Relaxed crystal structures

InGaSeS2 (Cmc21), relaxed in HSE06:
{"group": "Cmc2_1", "cell": {"a": 3.861, "b": 21.296, "c": 6.236}, "sites": [["In", "4a", 0, 0.1755, 0], ["Ga", "4a", 0, 0.372, 0.0524], ["Se", "4a", 0, 0.0766, 0.7091], ["S", "4a", 0, 0.2775, 0.2398], ["S", "4a", 0, 0.3792, 0.6939]]}

InGaSeS (P-3m1), relaxed in HSE06:
{"group": "P-3m1", "cell": {"a": 3.83, "c": 17.82}, "sites": [["In", "2d", "1/3", "2/3", 0.1754], ["Ga", "2d", "1/3", "2/3", 0.3232], ["Se", "2d", "1/3", "2/3", 0.6131], ["S", "2d", "1/3", "2/3", 0.8909]]}

InGaTe3 (Cc), relaxed in HSE06:
{"group": "Cc", "cell": {"a": 7.474, "b": 13.167, "c": 7.392, "beta": 106.62}, "sites": [["Ga", "4a", 0, 0.0829, 0], ["In", "4a", 0.0309, 0.2507, 0.5063], ["Te", "4a", 0.1451, 0.4231, 0.3633], ["Te", "4a", 0.1333, 0.2571, 0.9051], ["Te", "4a", 0.164, 0.0712, 0.3734]]}

In2Ga3P3S3 (Pmm2), relaxed in HSE06:
{"group": "Pmm2", "cell": {"a": 3.912, "b": 11.962, "c": 5.498}, "sites": [["In", "2g", 0, 0.3363, 0], ["Ga", "1a", 0, 0, 0.0156], ["Ga", "2h", 0.5, 0.1584, 0.5108], ["P", "1c", 0.5, 0, 0.7689], ["P", "2g", 0, 0.1606, 0.2659], ["S", "1b", 0, 0.5, 0.2489], ["S", "2h", 0.5, 0.3271, 0.7134]]}

In2Ga3P3S3 (Cm), relaxed in HSE06:
{"group": "Cm", "cell": {"a": 6.697, "b": 11.628, "c": 6.885, "beta": 109.65}, "sites": [["In", "4b", 0, 0.3408, 0], ["Ga", "4b", -0.0067, 0.1656, 0.52], ["Ga", "2a", -0.0009, 0.5, 0.5364], ["P", "4b", 0.1154, 0.3326, 0.3952], ["P", "2a", 0.179, 0.5, 0.8873], ["S", "4b", 0.1032, 0.1544, 0.8742], ["S", "2a", 0.1201, 0, 0.4029]]}
